Relaxed surfaces of Ra2GeO4 (Pbam)

Miller indices refer to the conventional cell with roughly a = 7.8 Å, b = 22.0 Å, c = 6.0 Å. A slab's termination, or an adsorbate's site, needn't be the most stable one. Unless it was free, the lattice is the bulk crystal's, which may come from another functional.

A (101) slab (24 Ge, 96 O and 48 Ra atoms), relaxed in r2SCAN with the first 88 atoms held:
168
Lattice="9.8679 0 0 0 21.7746 0 0 0 32.0579" pbc="T T F"
Ge 4.391 14.324 12.42
O 9.302 14.612 12.403
O 9.463 7.162 12.524
Ge 4.507 7.451 12.508
Ge 9.704 8.924 12.708
O 4.746 9.2 12.69
Ra 4.778 17.95 12.714
Ra 0.321 1.854 13.076
O 2.906 15.017 13.092
O 7.768 17.645 13.186
O 3.171 1.479 13.401
O 8.138 9.408 13.358
Ra 0.703 16.862 13.367
Ra 5.853 0.518 13.531
O 5.747 14.742 13.451
O 0.964 20.281 13.565
O 1.193 9.393 13.739
Ra 6.171 11.406 13.773
O 6.278 3.855 13.854
Ra 1.454 5.975 13.937
O 8.854 12.366 13.903
O 3.887 20.296 13.946
O 4.257 6.758 14.118
O 9.119 4.13 14.212
Ra 1.836 12.742 14.228
Ra 7.247 7.063 14.59
Ge 2.321 19.811 14.596
O 7.278 20.087 14.614
O 2.562 18.05 14.78
Ge 7.518 18.338 14.796
Ge 7.634 3.437 14.885
O 2.722 3.725 14.901
O 7.874 1.688 15.067
Ge 2.963 1.964 15.085
Ra 7.905 14.711 15.091
Ra 3.449 9.033 15.453
O 6.033 17.645 15.469
O 1.028 15.017 15.563
O 1.397 1.479 15.735
Ra 3.831 15.8 15.744
O 6.298 9.408 15.778
O 8.875 17.92 15.827
Ra 8.981 10.369 15.908
O 4.092 12.381 15.942
O 4.32 1.494 16.116
Ra 9.299 21.256 16.15
O 9.405 7.033 16.231
Ra 4.581 4.912 16.314
O 7.015 12.366 16.323
O 2.114 20.296 16.28
O 7.384 4.13 16.495
O 2.379 6.758 16.589
Ra 4.963 19.92 16.605
Ra 0.507 3.824 16.967
O 0.538 12.575 16.991
Ge 5.448 12.851 16.973
Ge 0.778 14.324 17.173
O 5.69 14.612 17.157
O 5.85 7.162 17.278
Ge 0.894 7.451 17.262
O 1.134 9.2 17.444
Ge 6.091 8.924 17.462
Ra 1.165 17.95 17.468
Ra 6.576 1.854 17.83
O 9.161 15.017 17.845
O 4.155 17.645 17.939
O 4.525 9.408 18.112
Ra 6.958 16.862 18.121
O 9.426 1.479 18.155
O 2.134 14.742 18.204
Ra 2.24 0.518 18.285
O 7.219 20.281 18.319
O 7.448 9.393 18.493
Ra 2.559 11.406 18.527
O 2.665 3.855 18.607
Ra 7.709 5.975 18.691
O 5.241 12.366 18.656
O 0.274 20.296 18.7
O 0.644 6.758 18.872
O 5.506 4.13 18.966
Ra 8.091 12.742 18.981
Ra 3.634 7.063 19.344
Ge 8.576 19.811 19.35
O 3.665 20.087 19.368
O 8.817 18.05 19.533
Ge 4.021 3.437 19.638
Ge 3.905 18.338 19.55
O 8.977 3.725 19.655
Ra 8.682 18.278 8.12
Ra 4.161 1.364 8.444
O 1.442 17.304 8.454
O 6.711 1.557 8.71
Ra 9.213 0.803 8.788
Ra 4.048 17.17 8.771
O 4.521 19.882 8.847
O 7.544 20.316 9.047
O 9.863 3.359 9.215
O 3.048 3.432 9.39
O 6.448 17.861 9.526
Ge 6.04 19.661 9.677
O 0.626 19.761 9.755
Ge 1.179 18.119 10.013
Ge 1.487 3.095 10.089
O 1.515 1.289 10.343
Ge 6.623 1.831 10.452
O 9.636 17.23 10.636
Ra 1.668 14.639 10.655
O 6.555 3.523 10.775
O 4.524 15.2 10.843
O 5.028 1.185 10.932
Ra 7.138 9.268 10.92
O 2.595 17.883 11.019
O 9.789 9.519 11.065
Ra 8.574 4.998 11.18
Ra 7.298 15.656 11.173
O 7.951 0.981 11.303
Ra 2.504 10.02 11.286
O 7.645 12.429 11.295
O 5.857 19.948 11.399
Ra 2.965 21.155 11.416
O 3.028 7.249 11.627
O 0.829 12.412 11.602
O 1.286 3.878 11.677
O 6.063 6.924 11.832
Ra 8.587 20.021 11.877
Ra 4.251 4.003 11.999
Ge 9.071 12.8 12.209
O 4.024 12.615 12.257
O 4.388 1.727 19.801
Ge 9.209 1.913 19.848
Ra 4.16 14.89 20.059
Ra 9.693 9.134 20.181
O 2.348 17.811 20.226
O 7.126 14.766 20.381
O 5.384 18.136 20.431
O 7.583 1.524 20.456
Ra 5.447 10.267 20.642
O 2.555 9.061 20.659
O 0.767 1.542 20.763
O 0.461 11.868 20.755
Ra 5.908 20.907 20.772
Ra 1.114 4.769 20.885
Ra 9.706 15.885 20.878
O 5.817 6.995 21.039
O 8.491 20.406 20.993
O 3.384 12.072 21.125
Ra 1.274 20.156 21.138
O 3.888 4.312 21.215
O 1.857 14.41 21.282
Ra 6.744 3.752 21.403
O 8.643 6.343 21.422
Ge 1.789 12.718 21.606
O 6.897 12.176 21.714
Ge 7.233 7.232 22.045
Ge 6.925 13.982 21.969
O 7.786 8.874 22.303
Ge 2.372 8.773 22.381
O 1.964 6.974 22.532
O 5.364 14.319 22.668
O 8.417 14.247 22.843
O 0.868 9.429 23.011
O 3.891 8.995 23.211
Ra 4.363 6.283 23.287
Ra 9.066 11.69 23.27
O 1.701 12.445 23.348
O 6.97 6.417 23.604
Ra 4.25 12.251 23.613
Ra 9.597 7.391 23.938

A (101) slab (40 Ge, 160 O and 80 Ra atoms), relaxed in r2SCAN with the first 88 atoms held:
280
Lattice="9.8679 0 0 0 21.7746 0 0 0 41.5655" pbc="T T F"
Ge 0.778 14.324 17.173
O 5.69 14.612 17.157
O 5.85 7.162 17.278
Ge 0.894 7.451 17.262
O 1.134 9.2 17.444
Ge 6.091 8.924 17.462
Ra 1.165 17.95 17.468
Ra 6.576 1.854 17.83
O 9.161 15.017 17.845
O 4.155 17.645 17.939
O 4.525 9.408 18.112
Ra 6.958 16.862 18.121
O 9.426 1.479 18.155
O 2.134 14.742 18.204
Ra 2.24 0.518 18.285
O 7.219 20.281 18.319
O 7.448 9.393 18.493
Ra 2.559 11.406 18.527
O 2.665 3.855 18.607
Ra 7.709 5.975 18.691
O 5.241 12.366 18.656
O 0.274 20.296 18.7
O 0.644 6.758 18.872
O 5.506 4.13 18.966
Ra 8.091 12.742 18.981
Ra 3.634 7.063 19.344
Ge 8.576 19.811 19.35
O 3.665 20.087 19.368
O 8.817 18.05 19.533
Ge 4.021 3.437 19.638
Ge 3.905 18.338 19.55
O 8.977 3.725 19.655
O 4.261 1.688 19.821
Ge 9.219 1.964 19.838
Ra 4.292 14.711 19.844
Ra 9.704 9.033 20.207
O 2.42 17.645 20.222
O 7.283 15.017 20.316
O 7.652 1.479 20.489
O 2.685 9.408 20.532
Ra 0.218 15.8 20.498
O 5.262 17.92 20.581
Ra 5.368 10.369 20.662
O 0.479 12.381 20.696
O 0.707 1.494 20.87
Ra 5.686 21.256 20.904
O 5.792 7.033 20.984
O 8.369 20.296 21.033
Ra 0.968 4.912 21.068
O 3.402 12.366 21.077
O 3.771 4.13 21.249
O 8.634 6.758 21.343
Ra 1.35 19.92 21.358
Ra 6.762 3.824 21.721
O 6.793 12.575 21.745
Ge 1.836 12.851 21.727
Ge 7.033 14.324 21.927
O 2.077 14.612 21.91
O 2.237 7.162 22.032
Ge 7.149 7.451 22.015
Ge 2.478 8.924 22.215
O 7.389 9.2 22.198
Ra 7.42 17.95 22.221
Ra 2.963 1.854 22.584
O 5.548 15.017 22.599
O 0.542 17.645 22.693
O 5.813 1.479 22.909
O 0.912 9.408 22.866
Ra 3.345 16.862 22.874
Ra 8.495 0.518 23.039
O 8.389 14.742 22.958
O 3.606 20.281 23.073
O 3.835 9.393 23.247
Ra 8.814 11.406 23.28
O 8.92 3.855 23.361
Ra 4.096 5.975 23.445
O 1.628 12.366 23.41
O 6.529 20.296 23.454
O 6.899 6.758 23.626
O 1.893 4.13 23.72
Ra 4.478 12.742 23.735
Ra 0.021 7.063 24.098
Ge 4.963 19.811 24.104
O 0.053 20.087 24.122
O 5.204 18.05 24.287
Ge 0.292 18.338 24.304
Ge 0.408 3.437 24.392
O 5.364 3.725 24.409
Ra 8.674 18.446 8.139
O 1.367 17.373 8.519
Ra 4.641 1.357 8.664
Ra 9.527 0.846 8.828
Ra 3.998 17.263 8.811
O 7.158 1.95 8.892
O 4.514 20.041 8.888
O 0.488 3.458 9.009
O 7.487 20.475 9.082
O 3.508 3.541 9.418
O 6.443 17.959 9.487
Ge 6.021 19.735 9.719
O 0.611 19.861 9.789
Ge 1.905 3.186 10.008
Ge 1.146 18.207 10.079
O 1.891 1.4 10.272
Ra 9.188 5.422 10.54
Ra 1.533 14.691 10.62
Ge 7.15 2.093 10.651
O 4.423 15.211 10.692
O 9.61 17.353 10.74
Ra 7.173 9.585 10.85
O 9.763 9.155 10.962
O 2.609 18.02 11.021
O 5.504 1.616 11.131
O 7.403 3.736 11.165
Ra 2.424 10.09 11.231
Ra 7.248 15.771 11.178
O 8.377 0.99 11.327
O 7.632 12.272 11.375
O 5.79 19.989 11.44
O 1.564 4.074 11.529
Ra 2.944 21.084 11.466
O 6.108 7.123 11.627
O 3.119 7.402 11.584
O 0.784 12.34 11.559
Ra 4.802 4.34 11.808
Ra 8.541 20.067 11.951
O 3.941 12.661 12.21
Ge 9.067 12.768 12.223
Ge 4.283 14.374 12.278
O 9.274 14.574 12.251
Ge 4.631 7.699 12.398
O 4.778 9.474 12.606
Ge 9.686 8.769 12.687
O 9.5 7.024 12.757
Ra 4.714 17.902 12.879
Ra 0.409 2.112 13.019
O 2.799 15.102 12.986
O 7.655 17.579 13.176
O 8.146 9.398 13.304
O 5.664 14.833 13.28
O 3.116 1.309 13.426
Ra 0.589 16.896 13.5
O 1.009 20.09 13.509
Ra 5.765 0.618 13.633
O 1.202 9.438 13.588
Ra 1.756 5.91 13.707
Ra 6.067 11.523 13.787
O 8.937 12.416 13.946
O 4.484 6.887 13.992
O 3.912 20.214 13.981
O 6.13 3.831 14.132
O 9.109 4.184 14.276
Ra 1.847 12.682 14.258
Ra 7.369 6.852 14.459
Ge 2.335 19.749 14.622
O 7.295 20.043 14.621
O 2.572 17.983 14.809
Ge 7.474 18.296 14.797
Ge 7.643 3.444 14.923
O 2.711 3.665 14.933
O 7.872 1.681 15.05
Ge 2.947 1.908 15.071
Ra 7.908 14.664 15.145
Ra 3.506 8.969 15.453
O 5.983 17.635 15.481
O 1.01 15.017 15.555
O 1.383 1.443 15.756
O 6.271 9.454 15.787
Ra 3.79 15.748 15.79
O 8.845 17.781 15.766
Ra 8.934 10.278 15.886
O 4.107 12.443 15.919
O 4.301 1.388 16.11
Ra 9.304 21.339 16.142
Ra 4.619 4.886 16.283
O 9.338 7.115 16.304
O 7.023 12.387 16.326
O 2.089 20.257 16.278
O 2.355 6.745 16.536
O 7.46 4.084 16.579
Ra 4.975 19.957 16.654
Ra 0.529 3.871 16.923
O 0.541 12.581 16.985
Ge 5.455 12.851 16.985
O 0.645 1.694 24.58
Ge 5.599 1.963 24.58
Ra 0.658 14.758 24.643
Ra 6.079 9.069 24.911
O 3.594 14.972 24.987
O 8.699 17.632 25.029
O 4.031 1.5 25.239
O 8.965 9.37 25.288
Ra 6.435 15.773 25.283
O 1.716 18.002 25.261
Ra 1.75 10.452 25.423
O 6.753 12.275 25.455
O 6.947 1.556 25.646
Ra 2.12 21.165 25.679
Ra 7.264 4.861 25.775
O 2.209 6.894 25.799
O 9.671 12.331 25.81
O 4.783 20.342 25.778
O 0.176 4.129 26.011
O 5.071 6.748 26.085
Ra 7.548 19.857 26.113
Ra 3.146 3.776 26.421
O 3.182 12.568 26.516
Ge 8.107 12.795 26.494
Ge 3.411 14.332 26.643
O 8.343 14.552 26.633
O 8.482 7.096 26.756
Ge 3.58 7.409 26.768
Ge 8.719 8.862 26.943
O 3.759 9.156 26.945
Ra 3.685 17.74 27.106
Ra 9.207 1.795 27.308
O 1.945 15.071 27.289
O 4.924 14.718 27.434
O 2.117 1.529 27.619
O 7.142 9.326 27.585
O 6.57 17.775 27.573
Ra 4.987 0.635 27.779
Ra 5.289 11.505 27.932
Ra 9.298 16.797 27.859
O 9.852 20.325 27.977
Ra 0.597 6.009 28.066
O 0.177 9.203 28.056
O 7.938 12.197 28.139
O 5.39 3.946 28.285
O 2.908 20.285 28.261
O 3.399 6.692 28.39
Ra 0.777 12.999 28.547
O 8.255 4.215 28.579
Ra 6.34 7.014 28.686
O 1.554 17.911 28.809
Ge 1.368 19.656 28.879
O 6.276 20.361 28.959
Ge 6.423 18.586 29.167
Ge 1.987 1.881 29.342
Ge 6.771 3.487 29.287
O 1.78 3.687 29.314
O 7.113 1.773 29.356
Ra 2.513 9.18 29.614
Ra 6.252 15.227 29.757
O 4.946 18.011 29.938
O 0.402 1.453 30.007
O 9.49 14.961 30.037
O 7.935 18.29 29.981
O 5.264 9.102 30.126
Ra 8.11 10.197 30.1
O 3.422 1.384 30.191
O 2.677 11.877 30.239
Ra 8.63 20.978 30.334
Ra 3.806 4.884 30.388
O 5.55 12.503 30.435
O 3.651 14.623 30.401
O 8.445 7.132 30.545
O 1.291 20.042 30.603
Ra 3.881 20.473 30.716
O 1.445 6.466 30.825
Ra 9.521 3.803 30.945
O 6.631 4.324 30.874
Ge 3.904 12.98 30.914
Ra 1.866 16.309 31.025
O 9.163 12.287 31.294
Ge 0.04 7.32 31.487
Ge 9.149 14.073 31.558
Ge 5.033 8.847 31.847
O 0.575 8.974 31.776
O 4.611 7.072 32.078
O 7.546 14.429 32.148
O 3.567 9.587 32.484
O 0.698 14.345 32.556
O 6.54 9.154 32.678
Ra 1.527 11.733 32.737
O 3.896 12.837 32.673
Ra 7.056 6.375 32.754
Ra 6.413 12.245 32.901
O 9.687 6.485 33.047
Ra 2.38 7.559 33.426

A (131) slab (24 Ge, 96 O and 48 Ra atoms), relaxed in r2SCAN with the first 62 atoms held:
168
Lattice="9.8679 0 0 0.9707 26.0292 0 0 0 27.9553" pbc="T T F"
Ra 8.194 0.697 11.937
O 1.883 6.078 11.927
Ra 5.09 25.458 11.887
Ra 7.929 14.914 12.042
O 4.372 9.533 12.051
Ra 2.136 16.182 12.092
O 4.806 5.857 12.238
Ra 5.263 12.17 12.305
O 5.126 15.667 12.319
Ra 5.934 18.302 12.449
O 3.084 18.794 12.383
O 7.764 9.341 12.725
Ra 10.27 19.669 12.801
Ge 2.806 9.582 12.861
O 8.253 12.167 12.868
O 3.15 2.517 13.029
O 8.845 22.108 13.103
O 5.992 2.09 13.178
Ge 3.934 22.329 13.269
O 7.248 24.585 13.276
Ra 9.784 7.522 13.369
Ra 1.188 12.722 13.448
Ra 7.061 4.616 13.474
O 2.368 21.567 13.548
O 10.09 24.619 13.726
Ge 8.003 10.705 13.835
O 9.788 15.133 13.874
O 5.291 21.371 13.875
Ge 8.605 23.671 13.909
O 9.463 2.051 13.976
O 9.911 4.752 13.952
O 2.599 8.254 14.003
O 3.047 10.955 13.979
Ge 4.876 15.365 14.046
Ge 4.507 2.302 14.12
O 8.19 17.664 14.08
O 3.693 23.903 14.081
O 3.391 14.417 14.229
O 1.245 17.468 14.407
Ra 1.454 0.284 14.507
Ra 5.449 8.39 14.481
Ra 2.726 5.485 14.587
O 6.232 14.45 14.68
Ge 9.547 16.707 14.686
O 6.518 10.916 14.777
O 9.36 10.489 14.927
O 4.636 16.928 14.852
O 4.257 0.84 15.088
Ge 9.704 3.424 15.094
O 4.746 3.665 15.231
Ra 3.211 19.367 15.155
Ra 7.547 20.733 15.506
Ra 7.247 0.837 15.65
O 10.396 20.241 15.573
O 8.355 23.368 15.636
O 7.704 7.15 15.718
O 8.138 3.474 15.904
Ra 1.477 22.854 15.864
Ra 5.552 24.122 15.914
O 0.76 6.928 16.028
Ra 4.316 12.309 16.019
Ra 8.391 13.577 16.068
O 7.75 13.151 7.665
Ra 1.628 2.988 8.29
O 8.653 18.225 8.337
Ra 5.824 18.88 8.278
Ra 9.572 15.241 8.414
O 6.781 21.09 8.41
Ra 9.257 20.874 8.552
O 2.175 14.571 8.687
Ge 6.723 12.51 8.83
Ra 4.083 22.432 8.962
O 5.969 11.019 9.113
O 9.632 4.453 9.205
O 1.633 11.7 9.157
O 6.65 4.978 9.387
O 2.623 24.556 9.365
O 0.233 1.229 9.521
Ra 0.689 6.946 9.515
O 8.767 8.586 9.498
Ra 3.453 9.889 9.534
Ge 7.604 24.628 9.544
Ra 4.569 15.403 9.582
O 6.057 23.944 9.702
O 6.614 0.263 9.794
O 2.999 1.136 9.79
O 3.41 17.789 9.788
O 8.897 23.537 9.754
O 3.578 7.309 9.93
Ge 1.855 13.271 9.855
Ge 1.523 0.162 10.014
O 3.124 4.487 10.077
Ge 8.447 17.936 10.064
Ge 8.154 4.635 10.17
O 6.476 13.578 10.157
O 6.863 17.124 10.198
O 1.958 20.457 10.174
Ra 5.188 2.909 10.426
Ra 6.55 7.666 10.406
O 4.823 20.045 10.446
Ra 9.22 10.786 10.455
O 10.209 13.795 10.661
Ge 3.214 19.311 10.675
O 9.648 16.886 10.764
O 8.3 19.512 10.869
O 3.169 13.37 11.039
Ge 3.443 5.967 11.072
O 7.944 3.243 11.241
O 8.512 5.985 11.303
Ra 6.784 21.787 11.304
Ra 1.329 23.33 11.52
O 4.184 22.816 11.595
O 1.495 9.787 11.726
Ra 0.999 3.43 11.788
O 2.245 25.907 11.771
O 1.147 3.22 16.229
Ra 1.643 9.576 16.167
O 1.368 13.128 16.184
Ra 2.284 15.706 16.435
O 9.297 16.22 16.36
O 3.998 7.022 16.652
O 4.566 9.764 16.714
Ra 6.697 17.249 16.651
Ge 9.067 7.039 16.884
O 10.311 25.666 16.916
O 5.18 19.524 17.086
O 3.833 22.149 17.191
Ge 10.266 19.725 17.28
O 3.271 25.241 17.294
Ra 3.29 2.22 17.5
Ra 5.96 5.341 17.55
Ra 7.322 10.097 17.53
O 8.657 18.991 17.51
Ge 4.356 8.371 17.785
O 1.655 18.578 17.781
O 6.617 21.911 17.757
O 7.005 25.457 17.798
O 9.387 8.519 17.879
Ge 1.119 12.845 17.941
Ge 5.034 21.1 17.891
O 8.932 5.698 18.026
Ge 1.758 25.765 18.1
O 9.511 11.87 18.165
O 5.897 12.743 18.161
O 4.583 15.499 18.201
O 10.07 21.247 18.167
O 7.424 15.091 18.253
Ra 9.057 3.117 18.422
Ra 1.953 6.06 18.44
O 2.409 11.777 18.435
Ge 5.877 14.408 18.411
Ra 8.912 23.632 18.373
O 3.743 4.42 18.458
O 5.86 8.028 18.569
O 0.99 14.48 18.59
O 1.009 1.307 18.799
O 6.541 1.987 18.842
O 2.878 8.553 18.75
Ra 9.398 16.604 18.993
Ge 5.787 0.497 19.125
O 1.438 24.464 19.268
Ra 4.224 18.162 19.404
O 6.7 17.946 19.545
Ra 3.909 23.795 19.541
O 4.828 20.811 19.618
Ra 1.014 10.019 19.665
Ra 7.656 20.155 19.677
O 5.731 25.884 20.29

A (110) slab (16 Ge, 64 O and 32 Ra atoms), relaxed in r2SCAN with the first 44 atoms held:
112
Lattice="5.9708 0 0 0 23.1486 0 0 0 30.5428" pbc="T T F"
O 2.985 2.539 12.501
Ge 2.985 12.316 12.674
Ge 2.985 0.792 12.811
O 0 6.023 12.782
Ra 0 2.599 13.158
Ra 2.985 5.222 13.436
Ra 2.985 20.364 13.585
O 1.552 0.403 13.776
O 4.419 0.403 13.776
O 0 14.786 13.796
Ra 2.985 15.821 13.788
O 0 8.803 13.913
O 0 20.445 14.102
Ge 0 7.043 14.225
O 1.466 18.146 14.346
O 4.505 18.146 14.346
Ra 2.985 9.07 14.362
O 2.985 12.502 14.419
Ra 0 11.46 14.648
Ge 0 18.891 14.985
O 1.466 6.877 15.193
O 4.505 6.877 15.193
O 1.466 3.789 15.35
O 4.505 3.789 15.35
Ge 0 14.923 15.558
Ra 0 22.354 15.895
O 2.985 21.313 16.124
Ra 2.985 1.595 16.18
O 1.466 15.669 16.197
O 4.505 15.669 16.197
Ge 0 3.623 16.317
O 0 13.369 16.441
O 0 1.863 16.63
O 0 19.028 16.747
O 1.552 10.263 16.767
O 4.419 10.263 16.767
Ra 2.985 17.994 16.755
Ra 2.985 13.45 16.958
Ra 2.985 5.444 17.107
Ra 0 8.066 17.384
Ge 2.985 9.874 17.731
O 0 4.643 17.761
Ge 2.985 21.498 17.869
O 2.985 8.127 18.042
O 1.531 1.146 8.223
O 4.44 1.146 8.223
Ge 0 12.263 8.483
O 1.493 13.037 8.704
O 4.478 13.037 8.704
O 2.985 18.329 8.741
Ra 0 18.744 8.684
O 0 10.588 8.752
Ra 2.985 22.124 8.778
Ge 0 0.777 8.956
O 0 22.126 9.132
Ra 2.985 15.461 9.32
Ra 2.985 10.636 9.444
O 1.542 7.787 9.658
O 4.429 7.787 9.658
Ra 2.985 2.625 9.773
O 0 16.327 9.751
Ra 0 5.708 10.015
O 2.985 5.42 10.503
Ge 2.985 7.207 10.457
Ge 2.985 18.71 10.47
O 0 1.637 10.555
O 1.531 19.622 10.87
O 4.44 19.622 10.87
Ra 0 9.226 11.35
Ra 0 13.761 11.363
O 2.985 17.214 11.427
O 2.985 22.934 11.356
Ra 0 22.014 11.743
O 2.985 13.894 11.819
Ra 0 17.594 12.041
O 2.985 7.905 12.073
O 1.561 11.444 12.094
O 4.41 11.444 12.094
O 1.561 22.37 18.449
O 4.41 22.37 18.449
O 2.985 2.761 18.469
Ra 0 16.22 18.502
O 2.985 19.92 18.724
Ra 0 11.8 18.8
O 2.985 16.601 19.115
Ra 0 1.44 19.193
O 2.985 10.88 19.187
Ra 0 20.053 19.18
O 1.531 14.192 19.673
O 4.44 14.192 19.673
O 2.985 5.246 20.039
O 0 9.028 19.988
Ge 2.985 3.459 20.086
Ge 2.985 15.104 20.073
Ra 0 4.957 20.528
Ra 2.985 8.041 20.77
O 0 17.487 20.791
O 1.542 2.878 20.885
O 4.429 2.878 20.885
Ra 2.985 0.029 21.099
Ra 2.985 18.354 21.223
O 0 11.688 21.411
Ge 0 9.888 21.587
O 0 0.078 21.791
Ra 2.985 11.69 21.765
O 2.985 15.486 21.801
O 1.493 20.777 21.839
O 4.478 20.777 21.839
Ra 0 15.07 21.858
Ge 0 21.551 22.06
O 1.531 9.52 22.32
O 4.44 9.52 22.32
